Relaxed structures: Sc3As2Te

In Sc3As2Te, one Te atom in 8 was replaced by P or Cl. All runs used one cell of 48 atoms, in which the atoms and the lattice relaxed.

P substituting for Te in Sc3As2Te (P63/mmc), 1 in 8, relaxed in r2SCAN:
{"group": "P-6m2", "cell": {"a": 7.883, "c": 19.437}, "sites": [["As", "2h", "1/3", "2/3", 0.1631], ["As", "2i", "2/3", "1/3", 0.3272], ["As", "6n", 0.1669, 0.3337, 0.3284], ["As", "6n", 0.3328, 0.1664, 0.1694], ["P", "1a", 0, 0, 0], ["Sc", "2g", 0, 0, 0.249], ["Sc", "2h", "1/3", "2/3", 0.401], ["Sc", "2i", "2/3", "1/3", 0.0982], ["Sc", "6n", 0.0058, 0.5029, 0.2472], ["Sc", "6n", 0.1566, 0.3132, 0.092], ["Sc", "6n", 0.3345, 0.1673, 0.4006], ["Te", "1b", 0, 0, 0.5], ["Te", "3j", 0.5016, 0.0033, 0], ["Te", "3k", 0.5002, 0.0004, 0.5]]}

P substituting for Te in Sc3As2Te (P63/mmc), 1 in 8, relaxed in PBEsol:
{"group": "P-6m2", "cell": {"a": 7.79, "c": 19.193}, "sites": [["As", "2h", "1/3", "2/3", 0.1627], ["As", "2i", "2/3", "1/3", 0.3266], ["As", "6n", 0.1668, 0.3336, 0.3282], ["As", "6n", 0.333, 0.1665, 0.1699], ["P", "1a", 0, 0, 0], ["Sc", "2g", 0, 0, 0.249], ["Sc", "2h", "1/3", "2/3", 0.4013], ["Sc", "2i", "2/3", "1/3", 0.0981], ["Sc", "6n", 0.0061, 0.503, 0.2473], ["Sc", "6n", 0.1566, 0.3132, 0.0919], ["Sc", "6n", 0.3347, 0.1673, 0.4009], ["Te", "1b", 0, 0, 0.5], ["Te", "3j", 0.5016, 0.0031, 0], ["Te", "3k", 0.5002, 0.0004, 0.5]]}

Cl substituting for Te in Sc3As2Te (P63/mmc), 1 in 8, relaxed in r2SCAN:
{"group": "P-6m2", "cell": {"a": 7.889, "c": 19.508}, "sites": [["As", "2h", "1/3", "2/3", 0.1702], ["As", "2i", "2/3", "1/3", 0.3289], ["As", "6n", 0.1666, 0.3332, 0.3291], ["As", "6n", 0.3323, 0.1661, 0.1694], ["Cl", "1a", 0, 0, 0], ["Sc", "2g", 0, 0, 0.2493], ["Sc", "2h", "1/3", "2/3", 0.401], ["Sc", "2i", "2/3", "1/3", 0.0985], ["Sc", "6n", 0.1676, 0.3352, 0.0992], ["Sc", "6n", 0.3334, 0.1667, 0.401], ["Sc", "6n", 0.5001, 0.0002, 0.2496], ["Te", "1b", 0, 0, 0.5], ["Te", "3j", 0.0006, 0.5003, 0], ["Te", "3k", 0.5, 0, 0.5]]}

Cl substituting for Te in Sc3As2Te (P63/mmc), 1 in 8, relaxed in PBEsol:
{"group": "P-6m2", "cell": {"a": 7.796, "c": 19.246}, "sites": [["As", "2h", "1/3", "2/3", 0.1695], ["As", "2i", "2/3", "1/3", 0.3284], ["As", "6n", 0.1666, 0.3333, 0.3288], ["As", "6n", 0.3325, 0.1663, 0.1699], ["Cl", "1a", 0, 0, 0], ["Sc", "2g", 0, 0, 0.2493], ["Sc", "2h", "1/3", "2/3", 0.4012], ["Sc", "2i", "2/3", "1/3", 0.0982], ["Sc", "6n", 0.0006, 0.5003, 0.2494], ["Sc", "6n", 0.1664, 0.3328, 0.0985], ["Sc", "6n", 0.3335, 0.1668, 0.4012], ["Te", "1b", 0, 0, 0.5], ["Te", "3j", 0.0004, 0.5002, 0], ["Te", "3k", 0.5, 0, 0.5]]}
